Relaxed surfaces of LiBa3SbO6 (R-3c)

Miller indices refer to the conventional cell with roughly a = 10.3 Å, c = 11.5 Å. A slab's termination, or an adsorbate's site, needn't be the most stable one. Unless it was free, the lattice is the bulk crystal's, which may come from another functional.

A (01-12) slab (18 Ba, 6 Li, 36 O and 6 Sb atoms), relaxed in r2SCAN:
66
Lattice="7.0877 0 0 0 10.3014 0 0 0 30.3575" pbc="T T F"
Ba 1.204 3.627 8.046
Li 2.059 10.245 8.252
O 0.242 6.093 8.619
O 3.609 9.295 8.689
O 2.472 1.575 9.177
O 6.239 3.527 9.316
Ba 5.969 8.443 9.514
Ba 2.473 7.015 9.66
O 1.244 9.575 10.002
O 4.84 5.914 10.184
Sb 6.706 5.203 10.314
Sb 3.172 0.001 10.373
O 1.551 4.46 10.414
O 5.01 0.605 10.705
Ba 3.862 3.319 10.893
Ba 0.191 1.744 11.021
O 0.171 6.818 11.372
O 3.59 8.667 11.477
O 2.586 0.96 12.006
O 6.327 4.268 12.056
Li 1.15 5.047 12.831
Ba 4.72 6.683 12.785
Ba 1.164 8.767 12.765
Li 4.829 10.276 12.762
O 3.211 4.244 13.426
O 6.737 0.93 13.46
O 2.235 6.786 14.132
O 5.779 8.686 14.094
Ba 2.097 1.807 14.424
Ba 5.624 3.341 14.421
O 0.858 4.487 14.932
O 4.402 0.663 14.963
Sb 6.291 0 15.179
Sb 2.747 5.151 15.179
O 4.635 5.814 15.426
O 1.092 9.638 15.395
Ba 6.957 6.961 15.937
Ba 3.397 8.494 15.934
O 3.259 3.515 16.225
O 6.802 1.616 16.264
O 2.283 6.057 16.931
O 5.845 9.371 16.898
Li 4.344 5.255 17.526
Li 0.665 0.026 17.596
Ba 4.33 1.534 17.592
Ba 0.774 3.619 17.573
O 6.254 6.034 18.301
O 2.908 9.341 18.351
O 1.904 1.635 18.88
O 5.323 3.484 18.986
Ba 5.302 8.558 19.336
Ba 1.631 6.982 19.464
O 0.484 9.697 19.653
O 3.943 5.841 19.943
Sb 5.875 5.099 20.043
Sb 2.322 10.3 19.984
O 0.654 4.388 20.173
O 4.25 0.727 20.355
Ba 3.021 3.286 20.698
Ba 6.613 1.859 20.843
O 6.343 6.774 21.041
O 3.022 8.727 21.18
O 1.884 1.007 21.668
O 5.252 4.208 21.738
Li 3.435 0.056 22.105
Ba 4.29 6.675 22.311

A (01-12) slab (18 Ba, 6 Li, 36 O and 6 Sb atoms), relaxed in r2SCAN with the first 28 atoms held:
66
Lattice="7.0877 0 0 0 10.3014 0 0 0 30.9902" pbc="T T F"
Ba 0.254 1.805 12.389
Ba 3.798 3.346 12.389
O 0.124 6.761 12.753
O 3.668 8.691 12.753
O 2.691 0.939 13.385
O 6.235 4.212 13.385
Li 4.718 0 14.089
Li 1.174 5.151 14.089
Ba 4.718 6.691 14.089
Ba 1.174 8.761 14.089
O 6.745 0.939 14.794
O 3.201 4.212 14.794
O 2.225 6.761 15.426
O 5.769 8.691 15.426
Ba 2.095 1.805 15.79
Ba 5.638 3.346 15.79
O 4.404 0.672 16.311
O 0.86 4.479 16.311
Sb 6.291 0 16.516
Sb 2.747 5.151 16.516
O 4.634 5.822 16.721
O 1.09 9.63 16.721
Ba 6.943 6.956 17.241
Ba 3.399 8.496 17.241
O 6.813 1.61 17.605
O 3.269 3.54 17.605
O 2.293 6.09 18.238
O 5.837 9.363 18.238
O 0.077 1.113 9.036
O 3.621 4.038 9.036
Ba 4.831 1.743 9.136
Ba 1.287 3.408 9.136
Li 1.473 0.252 9.739
Li 5.017 4.899 9.739
O 0.135 6.08 9.983
O 3.678 9.372 9.983
O 2.581 1.574 10.685
O 6.125 3.576 10.685
Ba 2.524 6.923 10.721
Ba 6.068 8.529 10.721
O 4.839 5.909 11.497
O 1.295 9.543 11.497
Sb 6.742 5.178 11.68
Sb 3.198 10.275 11.68
O 5.047 0.667 11.969
O 1.503 4.484 11.969
Li 0.751 0.253 18.644
Li 4.295 4.898 18.644
Ba 4.353 1.53 18.867
Ba 0.809 3.621 18.867
O 6.557 6.277 19.91
O 3.013 9.175 19.91
O 1.719 1.436 19.989
O 5.263 3.715 19.989
Ba 1.909 6.898 20.701
Ba 5.453 8.554 20.701
Sb 2.33 0.14 21.301
Sb 5.874 5.011 21.301
O 4.231 0.726 21.534
O 0.687 4.424 21.534
O 4.266 6.119 21.473
O 0.722 9.334 21.473
Ba 6.508 1.714 22.367
Ba 2.964 3.437 22.367
O 1.842 1.228 22.852
O 5.386 3.923 22.852

A (10-11) slab (12 Ba, 4 Li, 24 O and 4 Sb atoms), relaxed in r2SCAN with the first 16 atoms held:
44
Lattice="7.0877 0 0 -0.3985 7.0765 0 0 0 29.0025" pbc="T T F"
Ba 6.545 4.296 12.62
O 2.802 0.62 12.72
O 4.235 3.114 13.018
Sb 2.348 2.484 13.329
O 0.462 1.855 13.641
O 1.895 4.348 13.939
Ba 5.24 0.673 14.039
O 5.948 5.314 14.964
Li 3.921 4.148 15.095
Ba 1.298 6.628 15.095
O 2.871 2.059 15.226
Ba 0.377 3.027 16.152
O 3.607 6.16 16.251
O 6.414 0.654 16.55
Sb 5.494 5.812 16.861
O 4.972 3.893 17.172
O 6.693 5.734 8.052
Ba 2.112 0.205 8.167
O 3.02 2.773 8.492
Li 4.168 4.346 8.569
Ba 0.689 3.483 9.058
O 3.985 6.45 9.186
O 6.891 1.095 9.593
Sb 5.933 6.26 9.773
O 5.378 4.327 10.169
Ba 4.354 1.928 10.445
O 0.709 5.928 10.556
Li 0.776 0.799 11.471
O 1.781 2.93 11.495
Ba 3.014 5.389 11.518
O 5.411 6.725 11.73
Ba 3.97 1.571 17.408
O 0.235 5.5 17.648
O 1.675 2.554 18.312
Li 0.061 0.333 18.558
Ba 2.566 5.124 18.714
O 4.983 6.328 18.829
Ba 6.154 3.949 19.69
O 2.556 0.266 20.172
O 0.01 1.43 20.214
Sb 1.899 2.086 20.166
O 3.872 2.635 20.199
O 1.376 3.749 20.944
Ba 4.979 0.479 21.02

A (11-23) slab (24 Ba, 8 Li, 48 O and 8 Sb atoms), relaxed in r2SCAN with the first 34 atoms held:
88
Lattice="7.0877 0 0 0.3985 16.1962 0 0 0 28.5637" pbc="T T F"
Ba 0.254 0.051 12.241
O 3.599 7.995 12.17
Ba 5.117 10.571 12.241
Ba 2.493 5.4 12.399
O 1.488 2.758 12.545
Sb 6.689 3.46 12.551
O 4.803 4.162 12.557
Ba 3.798 1.521 12.703
Ba 6.037 6.87 12.861
Ba 1.573 12.546 12.861
O 3.09 15.122 12.932
Li 5.117 14.015 13.323
O 2.623 10.237 13.538
O 1.259 7.795 13.698
O 6.235 2.049 13.913
O 0.124 4.67 14.073
Sb 3.145 8.374 14.094
O 6.167 12.078 14.116
O 7.143 14.7 14.276
O 5.032 8.954 14.491
O 3.668 6.512 14.651
Li 1.174 2.733 14.866
O 3.201 1.627 15.257
Ba 4.718 4.203 15.327
Ba 0.254 9.879 15.327
Ba 2.493 15.228 15.486
O 1.488 12.586 15.632
Sb 6.689 13.288 15.637
O 4.803 13.991 15.643
Ba 3.798 11.349 15.789
Ba 5.638 0.502 15.947
Ba 1.174 6.178 15.947
O 2.691 8.754 16.018
Li 4.718 7.647 16.409
O 0.619 11.523 8.623
O 0.149 0.024 8.786
O 1.506 8.879 8.924
Ba 4.886 0.872 9.043
Ba 3.071 11.95 9.127
O 4.046 14.349 9.135
Ba 0.514 6.332 9.171
Li 2.123 15.496 9.197
O 3.744 2.95 9.325
Ba 6.667 13.837 9.292
O 5.242 10.474 9.456
Ba 1.436 2.432 9.634
Ba 3.867 7.996 9.578
Sb 7.133 9.956 9.607
O 2.616 6.019 9.974
Li 4.851 3.706 10.515
O 6.425 8.258 10.496
O 2.664 0.305 10.566
O 1.768 14.013 10.642
O 6.115 2.223 11.115
Sb 3.637 14.655 11.078
O 7.094 4.893 11.215
O 0.634 10.606 11.341
O 5.491 15.184 11.507
O 4.035 12.769 11.643
Li 1.612 9.18 12.122
O 2.17 3.914 16.714
O 0.836 1.424 16.792
O 5.637 6.041 16.999
Sb 2.68 2.031 17.133
O 6.344 11.914 17.115
O 7.266 14.521 17.141
O 4.535 2.69 17.614
Li 1.094 12.906 17.607
O 3.276 0.165 17.688
O 6.968 8.409 17.751
O 3.516 10.896 18.332
Ba 5.102 14.428 18.631
Ba 6.818 3.115 18.709
Sb 6.247 6.749 18.686
Ba 2.365 8.559 18.668
O 1.044 6.188 18.839
Li 4.261 1.275 19.009
O 2.263 2.287 19.113
Ba 3.238 4.707 19.14
O 2.125 13.425 19.112
Ba 6.019 10.409 19.249
Ba 1.417 15.965 19.17
O 4.776 7.885 19.25
O 5.822 0.44 19.357
O 5.661 5.226 19.726
Sb 2.827 11.837 19.835
O 1.443 10.657 20.316
O 4.436 12.26 20.683
